Relaxed point defects in HfTi3O8 (C222)

Each is one defect in a periodic cell, named by the atoms that it adds and removes. Nearby atoms may have rearranged, and its site needn't be the most stable one. Unless it was free, the lattice is the bulk crystal's, which may come from another functional.

O in place of one Ti atom (Hf6O49Ti17, charge -4), loosely relaxed in r2SCAN:
72
Lattice="0 -9.8732 0 0 0 10.8312 -8.1133 -4.9366 5.4156" pbc="T T T"
O -0.017 -2.056 0.02
O -1.42 -5.349 1.35
O -1.357 -9.376 1.446
Ti -1.336 -7.309 1.44
Ti -2.703 -9.841 2.721
O -2.729 -7.782 2.716
O -0.083 -6.862 2.661
O -0.028 -2.757 2.708
O -2.683 -1.982 2.735
O -4.038 -9.359 4.039
Ti -4.106 -7.376 4.036
O -4.085 -5.382 3.993
O -1.367 -4.411 3.973
Ti -1.35 -2.418 4.034
O -1.454 -10.303 4.124
O -8.094 -12.7 5.447
Hf -5.421 -9.84 5.45
O -5.436 -7.765 5.369
O -2.748 -6.999 5.442
Hf -2.698 -4.913 5.4
O -2.701 -2.835 5.408
O -5.425 -11.929 5.458
Hf -8.082 -4.918 5.482
O -0.079 -2.083 5.53
O -0.047 -7.73 5.613
O -6.902 -9.374 6.717
O -6.58 -5.433 6.735
O -4.119 -4.448 6.735
Ti -4.015 -12.305 6.828
O -1.397 -9.427 6.816
Ti -1.339 -7.388 6.785
O -1.333 -5.371 6.829
O -4.039 -10.304 6.852
Ti -6.717 -7.395 6.914
Ti -2.662 -9.865 8.143
O -5.328 -7.348 8.067
Ti -5.424 -4.659 8.149
O -2.598 -2.012 8.087
O -5.156 -12.721 8.203
Ti -8.092 -9.93 8.156
O -2.668 -7.873 8.193
O -0.028 -6.939 8.207
O -7.173 -14.027 8.969
O -6.741 -5.546 9.346
O -4.105 -5.424 9.326
O -6.81 -9.964 9.385
O -1.323 -4.436 9.43
O -1.343 -10.319 9.469
O -3.971 -9.448 9.523
Ti -4.052 -7.465 9.459
Ti -1.29 -2.436 9.5
Hf -8.069 -14.641 10.771
Hf -5.479 -9.967 10.785
O -2.744 -6.995 10.804
Hf -2.761 -4.92 10.783
O -2.699 -2.821 10.822
O -5.419 -7.78 10.863
O -5.364 -11.945 10.98
Ti -6.796 -7.384 12.142
Ti -4.093 -12.287 12.182
O -6.818 -9.387 12.223
O -6.736 -5.36 12.21
O -4.145 -4.438 12.187
O -4.019 -10.279 12.281
Ti -8.108 -9.853 13.548
O -5.429 -6.932 13.537
Ti -5.423 -4.909 13.525
O -5.377 -12.746 13.615
O -8.054 -7.82 13.604
O -6.751 -10.327 14.829
O -6.756 -4.434 14.841
Ti -6.761 -12.317 14.895

O in place of one Ti atom (Hf6O49Ti17, charge -6), loosely relaxed in r2SCAN:
72
Lattice="0 -9.8732 0 0 0 10.8312 -8.1133 -4.9366 5.4156" pbc="T T T"
O -1.397 -5.332 1.247
O -1.459 -9.393 1.35
Ti -1.346 -7.287 1.425
Ti -2.707 -9.843 2.712
O -2.717 -7.798 2.739
O -0.197 -6.771 2.726
Ti -0.03 -4.937 2.75
O -0.08 -2.752 2.665
O -2.721 -1.997 2.737
O -4.054 -9.364 4.022
Ti -4.076 -7.375 4.049
O -4.112 -5.395 4.049
O -1.439 -4.399 3.967
O -1.467 -10.311 4.102
Ti -1.392 -2.395 4.05
O -5.431 -11.931 5.443
Hf -5.416 -9.854 5.445
O -5.4 -7.779 5.403
O -2.71 -6.994 5.432
O -8.093 -12.706 5.487
Hf -8.091 -4.95 5.503
Hf -2.746 -4.881 5.469
O -2.645 -2.804 5.453
O -6.896 -9.405 6.717
O -1.354 -9.427 6.724
Ti -1.271 -7.456 6.714
O -6.582 -5.531 6.716
O -4.189 -4.36 6.747
O -4.018 -10.291 6.819
O -1.315 -5.379 6.816
Ti -4.103 -12.343 6.903
Ti -6.719 -7.424 6.918
Ti -2.613 -9.871 8.07
O -2.63 -7.907 8.14
O -2.636 -2.03 8.105
O -5.284 -12.607 8.241
O -5.451 -7.369 8.187
O -0.024 -6.963 8.194
Ti -5.766 -4.55 8.351
O -7.515 -14.095 8.583
O -3.758 -5.577 9.061
O -1.278 -10.325 9.403
O -6.848 -9.902 9.397
Ti -3.982 -7.402 9.388
O -1.278 -4.424 9.446
O -3.931 -9.477 9.478
Ti -1.296 -2.453 9.464
O -5.88 -4.99 10.115
Hf -7.833 -14.603 10.521
Hf -5.443 -9.926 10.733
Hf -2.819 -4.939 10.723
O -8.023 -6.936 10.762
O -2.742 -2.838 10.795
O -0.034 -2.087 10.816
O -5.348 -7.792 10.905
O -2.774 -7.025 10.877
O -8.062 -12.666 10.977
O -5.376 -11.914 10.972
Ti -6.743 -7.353 12.1
Ti -4.117 -12.293 12.164
O -6.804 -9.378 12.206
O -4.123 -4.462 12.234
O -4.049 -10.294 12.288
O -6.851 -5.38 12.384
Ti -8.103 -9.841 13.514
O -8.093 -7.821 13.521
O -5.404 -6.951 13.546
Ti -5.452 -4.924 13.529
O -5.415 -12.755 13.596
O -6.754 -10.329 14.813
Ti -6.77 -12.327 14.891
O -6.725 -4.421 14.92

O in place of one Ti atom (Hf6O49Ti17, charge -1, atomic moments summing to 0.9 μB), loosely relaxed in r2SCAN:
72
Lattice="0 -9.8732 0 0 0 10.8312 -8.1133 -4.9366 5.4156" pbc="T T T"
Ti -1.376 -7.402 1.383
O -1.368 -5.449 1.438
O -1.284 -9.431 1.474
Ti -2.683 -9.893 2.71
O -2.689 -7.855 2.732
O -0.058 -2.916 2.73
Ti -0.006 -5.028 2.758
O -2.723 -2.072 2.755
O -4.03 -9.41 3.983
Ti -4.084 -7.425 4.038
O -4.087 -5.431 3.992
O -1.352 -4.506 4.039
O -1.429 -10.38 4.08
Ti -1.384 -2.48 4.084
O -8.066 -12.715 5.444
O -5.382 -11.942 5.389
Hf -5.403 -9.885 5.37
O -5.437 -7.826 5.377
O -2.752 -7.039 5.445
Hf -2.692 -4.969 5.378
O -0.015 -2.082 5.434
O -0.038 -7.713 5.477
O -8.09 -6.955 5.493
O -2.713 -2.927 5.493
O -6.367 -5.493 6.614
O -4.42 -4.38 6.629
O -3.95 -10.26 6.771
O -6.858 -9.502 6.767
Ti -1.332 -7.409 6.8
Ti -4.044 -12.156 6.914
O -1.345 -9.362 6.85
Ti -6.749 -7.61 6.904
O -1.422 -5.381 6.893
O -5.478 -4.808 7.367
O -5.34 -12.3 8.143
O -5.465 -7.453 8.125
Ti -0.017 -4.928 8.125
O -8.111 -11.917 8.159
Ti -2.695 -9.787 8.18
O -2.701 -7.836 8.169
O -0.015 -6.961 8.152
O -2.638 -2.035 8.154
Ti -6.704 -12.427 9.423
O -1.342 -10.316 9.45
Ti -4.122 -7.323 9.412
O -4.002 -5.532 9.387
O -6.82 -4.342 9.411
O -6.834 -10.275 9.482
O -3.979 -9.476 9.484
O -1.261 -4.442 9.507
Ti -1.303 -2.47 9.513
Hf -8.092 -14.765 10.813
Hf -5.407 -9.874 10.829
Hf -0.013 -9.85 10.797
Hf -2.73 -4.99 10.805
O -2.689 -2.86 10.848
O -5.418 -11.965 10.886
O -5.403 -7.783 10.881
O -2.671 -7.095 10.887
O -3.988 -10.362 12.23
O -6.832 -9.389 12.226
Ti -6.764 -7.404 12.189
O -6.721 -5.411 12.218
O -4.106 -4.468 12.203
Ti -4.054 -2.475 12.189
O -5.398 -12.769 13.542
O -5.416 -6.988 13.54
Ti -5.408 -4.939 13.52
O -8.095 -7.811 13.586
O -6.768 -10.348 14.803
O -6.721 -4.45 14.835
Ti -6.731 -12.33 14.872

O in place of one Ti atom (Hf6O49Ti17, charge -3, atomic moments summing to 0.9 μB), loosely relaxed in r2SCAN:
72
Lattice="0 -9.8732 0 0 0 10.8312 -8.1133 -4.9366 5.4156" pbc="T T T"
O -0.001 -2.055 0.006
O -1.382 -5.374 1.323
Ti -1.346 -7.33 1.424
O -1.34 -9.382 1.462
Ti -2.716 -9.846 2.709
O -2.739 -7.796 2.704
O -0.084 -6.902 2.677
O -2.687 -1.983 2.736
O -1.347 -4.388 3.893
O -4.027 -9.373 4.045
Ti -4.098 -7.385 4.032
O -4.076 -5.391 3.981
Ti -1.331 -2.399 4.003
O -1.433 -10.295 4.104
Hf -2.626 -4.928 5.322
O -8.109 -12.702 5.44
O -5.416 -11.939 5.445
Hf -5.416 -9.846 5.439
O -5.421 -7.769 5.377
O -2.725 -7.004 5.425
O -2.686 -2.844 5.399
Hf -8.102 -14.789 5.462
Hf -0.08 -9.747 5.493
O -0.075 -2.072 5.522
O -0.05 -7.769 5.661
O -6.876 -9.358 6.746
O -4.03 -4.5 6.689
Ti -1.359 -7.369 6.815
O -6.615 -5.399 6.751
O -1.298 -5.371 6.795
Ti -3.998 -2.443 6.79
O -4.059 -10.335 6.863
O -1.467 -9.43 6.862
Ti -6.725 -7.39 6.884
Ti -5.295 -4.757 7.997
O -5.195 -12.828 8.13
Ti -8.075 -9.992 8.133
O -8.084 -7.575 8.147
O -5.33 -7.175 8.056
O -2.641 -2.028 8.109
Ti -2.732 -9.878 8.197
O -2.703 -7.867 8.2
O -0.055 -6.935 8.228
O -7.215 -14.075 9.008
O -4.056 -5.414 9.313
O -6.834 -9.967 9.402
O -1.335 -4.437 9.423
O -1.379 -10.326 9.479
O -4.021 -9.425 9.514
Ti -4.069 -7.43 9.469
O -6.611 -5.301 9.505
Ti -1.302 -2.448 9.495
Hf -5.494 -9.953 10.805
O -5.446 -7.748 10.845
O -2.761 -7.002 10.821
Hf -2.754 -4.921 10.804
O -2.684 -2.829 10.84
O -5.351 -11.939 10.953
Ti -4.095 -12.298 12.176
Ti -6.782 -7.388 12.154
O -4.156 -4.447 12.181
O -4.015 -10.286 12.264
O -6.803 -9.381 12.252
O -6.768 -5.37 12.254
O -5.43 -6.944 13.542
Ti -5.421 -4.909 13.531
O -5.397 -12.746 13.597
Ti -8.11 -9.85 13.558
O -8.075 -7.817 13.594
O -6.762 -10.328 14.843
O -6.75 -4.435 14.85
Ti -6.765 -12.321 14.894

O in place of one Ti atom (Hf6O49Ti17, charge -5, atomic moments summing to 0.9 μB), loosely relaxed in r2SCAN:
72
Lattice="0 -9.8732 0 0 0 10.8312 -8.1133 -4.9366 5.4156" pbc="T T T"
O -1.389 -5.35 1.298
O -1.361 -9.383 1.438
Ti -1.32 -7.303 1.442
Ti -2.695 -9.835 2.73
O -2.715 -7.783 2.725
O -0.096 -6.829 2.679
O -0.071 -2.721 2.655
O -2.712 -1.982 2.735
O -1.401 -4.4 3.939
O -4.074 -9.356 4.008
O -4.109 -5.384 4.021
Ti -1.392 -2.399 4.037
Ti -4.089 -7.377 4.051
O -1.514 -10.304 4.163
O -8.112 -12.697 5.44
O -5.432 -11.939 5.43
Hf -5.419 -9.85 5.445
O -5.383 -7.774 5.431
O -2.713 -7 5.411
Hf -2.707 -4.902 5.419
O -2.663 -2.828 5.43
Hf -8.103 -14.797 5.458
O -0.028 -7.756 5.519
O -6.554 -5.463 6.614
Ti -1.287 -7.436 6.721
O -4.036 -10.325 6.822
O -6.864 -9.359 6.751
O -1.363 -9.429 6.791
O -1.293 -5.379 6.791
O -4.101 -4.452 6.754
Ti -6.753 -7.369 6.889
Ti -4.111 -2.513 6.877
O -5.322 -12.776 8.137
Ti -2.66 -9.868 8.075
O -2.712 -7.877 8.102
Ti -0.001 -4.913 8.108
O -0.007 -2.882 8.105
O -2.68 -2.039 8.122
Ti -8.105 -9.905 8.162
O -5.488 -7.082 8.208
O -0.027 -6.957 8.175
Ti -5.538 -4.783 8.252
O -7.379 -4.564 8.704
O -3.849 -5.489 9.156
O -1.354 -10.325 9.433
O -6.845 -9.902 9.418
Ti -4.001 -7.409 9.422
O -1.292 -4.431 9.443
O -3.991 -9.42 9.456
Ti -1.322 -2.448 9.459
O -5.943 -4.708 10.115
Hf -7.919 -14.666 10.652
Hf -5.451 -9.911 10.769
O -8.042 -6.969 10.783
O -2.744 -7.018 10.823
Hf -2.779 -4.92 10.769
O -2.719 -2.834 10.817
O -0.025 -2.071 10.804
O -5.362 -7.756 10.898
O -5.363 -11.888 10.965
Ti -6.758 -7.368 12.137
Ti -4.114 -12.276 12.162
O -6.782 -9.373 12.244
O -4.142 -4.461 12.207
O -3.996 -10.273 12.256
O -6.847 -5.406 12.371
Ti -5.44 -4.915 13.53
O -5.4 -12.744 13.587
O -5.419 -6.956 13.56
O -6.776 -10.327 14.837
Ti -6.769 -12.32 14.883
O -6.754 -4.411 14.858

Hf in place of one O atom (Hf7O47Ti18, charge +2), loosely relaxed in r2SCAN:
72
Lattice="0 -9.8732 0 0 0 10.8312 -8.1133 -4.9366 5.4156" pbc="T T T"
Hf -0.006 -0.022 0.004
O -0.264 -2.2 0.346
O -1.245 -5.32 1.244
O -1.384 -9.366 1.389
Ti -1.346 -7.394 1.357
Hf -1.475 -3.253 1.696
Ti -2.69 -9.763 2.726
O -2.705 -7.775 2.685
O -2.711 -2.007 2.747
O -1.338 -4.241 3.705
O -3.988 -9.356 4.038
O -4.05 -5.393 4.026
O -1.359 -10.226 4.062
Ti -4.055 -7.381 4.08
Ti -1.349 -2.266 4.263
Hf -2.623 -4.887 5.343
O -5.419 -11.983 5.396
Hf -5.388 -9.885 5.397
O -5.472 -7.794 5.353
O -2.688 -6.998 5.41
O -2.705 -2.843 5.448
O -6.686 -5.453 6.747
O -1.216 -5.388 6.701
O -3.953 -10.383 6.755
Ti -6.683 -7.463 6.846
Ti -1.365 -7.389 6.79
O -4.051 -4.493 6.762
Ti -4.11 -2.503 6.752
O -1.326 -9.377 6.869
O -6.594 -9.448 6.959
Ti -5.437 -4.912 8.044
O -5.409 -12.787 8.097
O -8.103 -12.015 8.099
Ti -7.94 -10.065 8.113
Ti -2.704 -9.874 8.093
O -2.771 -7.839 8.067
Ti -0.002 -4.939 8.129
O -2.743 -2.083 8.121
O -0.063 -6.966 8.162
O -5.562 -7.053 8.252
O -4.153 -5.466 9.337
Ti -1.435 -2.478 9.336
O -1.364 -10.404 9.426
O -4.048 -9.439 9.415
Ti -4.103 -7.491 9.426
O -6.719 -4.458 9.42
O -1.401 -4.476 9.354
Ti -6.742 -12.385 9.493
O -6.852 -10.396 9.588
Hf -2.815 -5.044 10.68
O -5.391 -11.986 10.81
O -0.017 -7.823 10.817
O -2.733 -7.061 10.782
O -2.727 -2.872 10.823
Hf -8.036 -14.761 10.892
O -8.083 -12.7 10.861
Hf -5.41 -9.857 10.874
O -5.377 -7.8 10.879
O -8.029 -6.988 10.876
Ti -4.179 -12.287 12.234
O -6.583 -5.38 12.197
O -4.013 -10.333 12.257
O -6.75 -9.365 12.309
Ti -6.688 -7.392 12.276
O -3.868 -4.4 12.351
O -5.477 -12.759 13.507
O -8.068 -7.782 13.619
O -5.375 -6.957 13.569
Ti -5.359 -4.909 13.571
Ti -6.813 -12.351 14.873
O -6.83 -10.364 14.89
O -6.725 -4.48 14.852

Hf in place of one O atom (Hf7O47Ti18, charge +4), loosely relaxed in r2SCAN:
72
Lattice="0 -9.8732 0 0 0 10.8312 -8.1133 -4.9366 5.4156" pbc="T T T"
O -0.123 -2.096 0.18
Ti -1.365 -7.429 1.303
O -1.339 -5.395 1.342
O -1.419 -9.397 1.352
Hf -1.078 -3.276 1.546
O -2.415 -2.101 2.553
Ti -2.688 -9.801 2.711
O -2.711 -7.842 2.689
O -1.104 -4.134 3.663
O -3.965 -5.408 3.94
Ti -3.981 -7.399 4.02
O -1.422 -10.261 4.089
O -4.042 -9.409 4.059
Ti -1.399 -2.283 4.291
Hf -5.445 -9.823 5.411
O -5.36 -7.759 5.417
O -2.659 -6.992 5.384
Hf -2.679 -4.893 5.392
O -2.761 -2.822 5.388
O -5.476 -11.927 5.452
Ti -6.524 -7.204 6.73
O -1.264 -5.386 6.733
O -6.681 -5.305 6.737
O -4.08 -4.471 6.735
Ti -4.181 -12.338 6.773
O -1.423 -9.372 6.818
Ti -1.396 -7.387 6.816
O -4.155 -10.338 6.882
O -7.129 -9.091 6.952
O -5.392 -12.798 8.144
O -8.1 -12.144 8.141
Ti -2.747 -9.852 8.1
O -2.786 -7.817 8.075
O -0.022 -6.974 8.135
Ti -5.411 -4.877 8.1
Ti -0.013 -4.943 8.129
O -2.755 -2.071 8.074
Ti -7.987 -10.284 8.211
O -5.569 -7.002 8.256
O -4.088 -5.459 9.297
Ti -1.428 -2.47 9.267
O -1.391 -10.386 9.376
Ti -4.113 -7.482 9.445
O -1.368 -4.46 9.41
O -6.723 -10.472 9.518
O -4.024 -9.415 9.474
O -6.701 -4.505 9.483
Ti -6.721 -12.464 9.581
Hf -2.825 -5.062 10.71
Hf -0.04 -9.85 10.775
O -0.037 -7.771 10.803
O -2.759 -7.092 10.791
O -8.066 -7.006 10.848
Hf -8.084 -14.789 10.917
O -8.055 -12.713 10.894
O -5.321 -12.032 10.857
Hf -5.376 -9.887 10.918
O -5.392 -7.808 10.89
O -2.581 -2.922 10.934
Ti -4.133 -12.374 12.245
O -4.086 -4.471 12.204
O -4.032 -10.41 12.337
O -6.77 -9.387 12.288
Ti -6.686 -7.407 12.264
O -6.699 -5.421 12.275
O -5.328 -12.734 13.622
O -8.104 -7.798 13.571
O -5.402 -6.981 13.601
Ti -5.385 -4.949 13.571
O -6.724 -4.436 14.836
Ti -6.791 -12.323 14.855
O -6.86 -10.333 14.916

Hf in place of one O atom (Hf7O47Ti18, charge +6), loosely relaxed in r2SCAN:
72
Lattice="0 -9.8732 0 0 0 10.8312 -8.1133 -4.9366 5.4156" pbc="T T T"
O -0.09 -2.086 0.293
Ti -1.372 -7.419 1.261
O -1.348 -5.329 1.311
O -1.343 -9.367 1.384
Hf -1.175 -3.253 1.469
O -2.321 -2.065 2.569
Ti -2.64 -9.825 2.7
O -2.664 -7.839 2.674
O -1.033 -4.039 3.601
O -3.923 -5.406 3.923
O -4.02 -9.42 3.982
Ti -3.911 -7.378 3.964
O -1.452 -10.29 4.15
Ti -1.457 -2.295 4.389
Hf -5.367 -9.872 5.323
O -5.46 -11.943 5.437
O -5.271 -7.788 5.404
O -2.672 -7.006 5.405
O -2.792 -2.846 5.423
Hf -2.751 -4.932 5.484
Ti -6.417 -7.222 6.629
O -1.246 -5.392 6.718
O -6.612 -5.34 6.672
Ti -4.237 -12.325 6.81
Ti -1.4 -7.39 6.831
O -4.099 -4.469 6.806
O -4.171 -10.337 6.89
O -1.405 -9.375 6.868
O -7.168 -9.017 6.965
O -2.754 -2.072 8.04
O -8.109 -12.01 8.139
Ti -2.752 -9.857 8.111
O -2.802 -7.814 8.083
O -0.023 -6.977 8.137
Ti -5.47 -4.873 8.122
Ti -0.012 -4.948 8.128
O -5.43 -12.79 8.169
Ti -7.924 -10.194 8.246
O -5.61 -7.054 8.233
Ti -1.447 -2.484 9.204
O -4.187 -5.501 9.329
O -1.414 -10.428 9.423
Ti -4.15 -7.512 9.417
O -6.795 -4.492 9.437
O -1.419 -4.465 9.359
O -6.717 -10.431 9.533
O -4.032 -9.427 9.475
Ti -6.779 -12.454 9.584
Hf -2.862 -5.089 10.668
Hf -0.018 -9.846 10.759
O -0.015 -7.774 10.808
O -2.731 -7.097 10.797
O -8.085 -12.717 10.893
O -5.375 -12.039 10.878
O -5.385 -7.812 10.898
O -8.105 -7.027 10.89
O -2.579 -2.957 10.922
Hf -8.089 -14.793 10.953
Hf -5.351 -9.885 10.955
Ti -4.197 -12.391 12.238
O -6.651 -5.433 12.237
O -4.081 -4.462 12.198
O -3.958 -10.447 12.301
O -6.742 -9.387 12.32
Ti -6.67 -7.412 12.279
O -5.318 -12.72 13.638
O -8.085 -7.794 13.59
O -5.394 -6.979 13.62
Ti -5.376 -4.962 13.57
Ti -6.809 -12.322 14.843
O -6.735 -4.44 14.8
O -6.883 -10.336 14.94

Hf in place of one O atom (Hf7O47Ti18, charge +3, atomic moments summing to 0.8 μB), loosely relaxed in r2SCAN:
72
Lattice="0 -9.8732 0 0 0 10.8312 -8.1133 -4.9366 5.4156" pbc="T T T"
O -0.227 -2.195 0.337
Ti -1.373 -7.404 1.348
O -1.263 -5.275 1.258
O -1.381 -9.366 1.39
Hf -1.435 -3.224 1.674
Ti -2.688 -9.792 2.721
O -2.697 -7.785 2.682
O -2.645 -2.018 2.691
O -1.309 -4.2 3.711
O -3.984 -9.368 4.018
O -4.024 -5.398 3.998
O -1.376 -10.251 4.078
Ti -4.031 -7.388 4.068
Ti -1.356 -2.279 4.327
O -5.441 -7.803 5.345
O -5.424 -11.986 5.409
Hf -5.374 -9.896 5.388
O -2.687 -7.001 5.412
Hf -2.637 -4.896 5.354
O -2.716 -2.841 5.452
O -6.669 -5.446 6.727
O -1.216 -5.389 6.7
Ti -4.134 -12.377 6.777
O -3.941 -10.389 6.753
Ti -6.637 -7.454 6.806
Ti -1.375 -7.386 6.805
O -4.059 -4.49 6.762
O -1.326 -9.368 6.874
O -6.572 -9.438 6.956
Ti -5.451 -4.917 8.048
O -5.42 -12.786 8.104
O -8.103 -11.978 8.075
Ti -7.903 -10.041 8.126
Ti -2.705 -9.873 8.095
O -2.773 -7.828 8.073
Ti -0.005 -4.94 8.131
O -2.749 -2.089 8.13
O -0.057 -6.969 8.16
O -5.579 -7.045 8.265
O -4.157 -5.47 9.33
O -1.418 -4.472 9.342
Ti -1.429 -2.477 9.321
O -1.366 -10.41 9.428
O -4.051 -9.431 9.412
Ti -4.12 -7.487 9.415
O -6.747 -4.461 9.402
Ti -6.786 -12.392 9.472
O -6.844 -10.404 9.597
Hf -2.832 -5.04 10.672
O -8.084 -12.699 10.847
O -5.387 -12.003 10.804
O -0.021 -7.82 10.819
O -2.722 -7.05 10.8
Hf -0.002 -0.02 10.826
Hf -8.038 -14.757 10.901
Hf -5.402 -9.852 10.879
O -5.367 -7.798 10.889
O -8.043 -6.992 10.898
O -2.678 -2.882 10.864
Ti -4.253 -12.312 12.219
O -6.589 -5.388 12.198
O -4.028 -10.37 12.268
O -6.748 -9.366 12.311
Ti -6.677 -7.4 12.29
O -3.932 -4.395 12.313
O -5.46 -12.741 13.533
O -8.065 -7.785 13.625
O -5.382 -6.958 13.583
Ti -5.37 -4.925 13.578
O -6.728 -4.471 14.844
Ti -6.833 -12.338 14.891
O -6.839 -10.362 14.9

Hf in place of one O atom (Hf7O47Ti18, charge +5, atomic moments summing to 0.8 μB), loosely relaxed in r2SCAN:
72
Lattice="0 -9.8732 0 0 0 10.8312 -8.1133 -4.9366 5.4156" pbc="T T T"
O -0.104 -2.093 0.207
Ti -1.367 -7.433 1.282
O -1.34 -5.354 1.329
O -1.39 -9.383 1.356
Hf -1.105 -3.251 1.515
O -2.382 -2.089 2.56
Ti -2.669 -9.815 2.707
O -2.691 -7.846 2.68
O -0.002 -7.156 2.72
O -1.049 -4.069 3.63
O -3.938 -5.406 3.926
O -4.029 -9.416 4.028
Ti -3.942 -7.386 3.99
O -1.429 -10.281 4.105
Ti -1.432 -2.296 4.342
Hf -5.413 -9.84 5.374
O -5.317 -7.768 5.4
O -2.668 -6.998 5.396
Hf -2.721 -4.913 5.445
O -2.777 -2.834 5.41
O -5.471 -11.93 5.45
Ti -6.471 -7.219 6.672
O -1.259 -5.388 6.731
O -6.663 -5.327 6.715
Ti -4.211 -12.332 6.801
O -1.423 -9.374 6.833
Ti -1.397 -7.388 6.825
O -4.1 -4.475 6.768
O -4.165 -10.34 6.888
O -7.134 -9.057 6.956
Ti -2.751 -9.854 8.105
O -2.788 -7.816 8.085
O -0.02 -6.976 8.135
Ti -5.449 -4.881 8.117
Ti -0.012 -4.946 8.129
O -2.757 -2.076 8.069
O -5.413 -12.795 8.159
Ti -7.956 -10.251 8.222
O -5.58 -7.02 8.236
Ti -1.429 -2.475 9.242
O -4.131 -5.478 9.313
O -1.4 -10.401 9.392
Ti -4.131 -7.496 9.434
O -1.391 -4.46 9.387
O -6.719 -10.462 9.524
O -4.027 -9.42 9.477
O -6.744 -4.502 9.467
Ti -6.748 -12.459 9.587
Hf -2.84 -5.071 10.692
Hf -0.028 -9.848 10.764
O -0.03 -7.774 10.802
O -2.746 -7.091 10.799
Hf -8.09 -14.792 10.933
O -8.071 -12.717 10.897
O -5.343 -12.038 10.868
Hf -5.37 -9.888 10.931
O -5.393 -7.809 10.888
O -8.094 -7.014 10.874
O -2.569 -2.941 10.94
Ti -4.16 -12.381 12.248
O -4.089 -4.465 12.196
O -4.003 -10.423 12.32
O -6.76 -9.386 12.3
Ti -6.681 -7.408 12.269
O -6.681 -5.425 12.261
O -5.32 -12.725 13.632
O -8.095 -7.795 13.579
O -5.395 -6.978 13.604
Ti -5.379 -4.954 13.567
Ti -6.795 -12.319 14.85
O -6.723 -4.437 14.824
O -6.868 -10.333 14.925

Ti in place of one O atom (Hf6O47Ti19, charge +2), loosely relaxed in r2SCAN:
72
Lattice="0 -9.8732 0 0 0 10.8312 -8.1133 -4.9366 5.4156" pbc="T T T"
O -0.125 -2.096 0.112
O -1.428 -9.398 1.325
Ti -1.413 -7.429 1.28
O -1.499 -5.465 1.362
Ti -0.029 -5.098 2.521
O -2.581 -2.081 2.537
Ti -2.704 -9.79 2.687
O -2.728 -7.824 2.66
O -0.024 -7.05 2.66
O -3.946 -5.367 3.915
O -1.38 -10.235 4.007
O -3.983 -9.352 4.047
O -1.017 -4.236 4.033
Ti -1.508 -2.28 4.011
Ti -3.998 -7.389 4.093
Hf -2.617 -4.848 5.348
O -5.438 -11.945 5.408
Hf -5.415 -9.863 5.373
O 0 -7.711 5.412
O -2.657 -6.96 5.366
Hf -8.093 -4.952 5.418
O -2.724 -2.775 5.38
O -5.34 -7.766 5.496
O -7.003 -9.428 6.566
Ti -6.813 -7.475 6.723
O -4.062 -4.422 6.73
Ti -4.059 -12.304 6.752
O -4.075 -10.332 6.833
O -1.39 -9.358 6.813
Ti -1.396 -7.377 6.82
O -6.669 -5.461 6.833
O -1.332 -5.398 6.797
O -2.851 -7.821 8.019
O -5.409 -12.722 8.095
Ti -2.703 -9.901 8.114
O -0.056 -7 8.14
Ti -0.002 -4.945 8.098
Ti -5.43 -4.748 8.056
O -2.691 -2.041 8.082
O -5.852 -7.405 8.395
O -4.179 -5.521 9.261
O -1.321 -10.369 9.382
O -6.71 -10.242 9.35
Ti -4.099 -7.489 9.418
O -1.331 -4.478 9.4
O -6.725 -4.379 9.44
Ti -6.828 -12.293 9.456
O -3.942 -9.46 9.516
Ti -1.396 -2.467 9.462
Ti -7.173 -8.245 9.583
O -2.775 -7.078 10.741
Hf -2.793 -4.982 10.706
O -2.771 -2.885 10.736
O -5.411 -11.99 10.843
O -5.463 -7.826 10.845
O -0.013 -7.782 10.803
O -8.06 -6.976 10.789
Hf -8.089 -14.737 10.858
Hf -5.327 -9.963 10.909
O -6.924 -9.359 12.064
O -4.162 -4.48 12.122
Ti -4.054 -2.537 12.186
O -6.736 -5.406 12.269
O -4.09 -10.383 12.369
Ti -6.734 -7.363 12.371
O -5.364 -12.78 13.557
O -8.073 -7.827 13.602
O -5.405 -6.984 13.618
Ti -5.373 -4.911 13.56
O -6.699 -10.36 14.699
Ti -6.757 -12.341 14.854
O -6.68 -4.458 14.882

Ti in place of one O atom (Hf6O47Ti19, charge +4), loosely relaxed in r2SCAN:
72
Lattice="0 -9.8732 0 0 0 10.8312 -8.1133 -4.9366 5.4156" pbc="T T T"
O -0.141 -2.115 0.191
Ti -1.348 -7.414 1.279
O -1.337 -5.363 1.347
O -1.403 -9.371 1.352
Ti -1.06 -3.282 1.492
O -2.294 -2.195 2.498
Ti -2.677 -9.768 2.708
O -2.707 -7.837 2.691
O 0 -7.15 2.725
O -1.134 -4.183 3.766
O -3.977 -5.405 3.938
Ti -3.993 -7.389 4.016
O -1.451 -10.296 4.078
O -4.045 -9.398 4.055
Ti -1.428 -2.328 4.285
Hf -5.436 -9.824 5.405
O -5.385 -7.754 5.41
O -2.673 -6.993 5.385
Hf -2.683 -4.905 5.395
O -2.768 -2.81 5.39
O -5.471 -11.921 5.455
Ti -6.558 -7.222 6.712
O -1.262 -5.396 6.731
O -6.686 -5.317 6.73
O -4.083 -4.46 6.743
Ti -4.19 -12.334 6.798
O -1.43 -9.374 6.8
Ti -1.388 -7.39 6.815
O -4.156 -10.333 6.888
O -7.14 -9.081 6.961
O -5.402 -12.795 8.147
Ti -2.738 -9.856 8.102
O -2.769 -7.813 8.085
Ti -5.413 -4.896 8.105
Ti -0.001 -4.947 8.117
O -2.756 -2.071 8.084
Ti -8.03 -10.216 8.217
O -5.568 -6.999 8.238
O -4.093 -5.456 9.319
Ti -1.418 -2.478 9.273
O -1.371 -10.389 9.368
Ti -4.112 -7.466 9.443
O -1.372 -4.467 9.371
O -6.712 -10.457 9.502
O -4.002 -9.409 9.481
O -6.725 -4.495 9.453
Ti -6.733 -12.437 9.564
Hf -2.792 -5.035 10.724
Hf -0.036 -9.845 10.773
O -0.022 -7.765 10.8
O -2.744 -7.079 10.798
O -8.068 -7.016 10.812
Hf -8.094 -14.795 10.892
O -8.061 -12.715 10.879
O -5.308 -12.033 10.856
Hf -5.356 -9.895 10.915
O -5.381 -7.81 10.883
O -2.553 -2.92 10.928
Ti -6.688 -7.408 12.247
O -4.12 -4.48 12.17
Ti -4.089 -2.52 12.218
O -3.994 -10.432 12.345
O -6.758 -9.391 12.275
O -6.719 -5.425 12.262
O -8.112 -11.917 13.535
O -5.285 -12.732 13.628
O -8.092 -7.8 13.564
O -5.399 -6.978 13.581
Ti -5.391 -4.945 13.551
Ti -6.759 -12.323 14.837
O -6.727 -4.429 14.824
O -6.852 -10.332 14.912
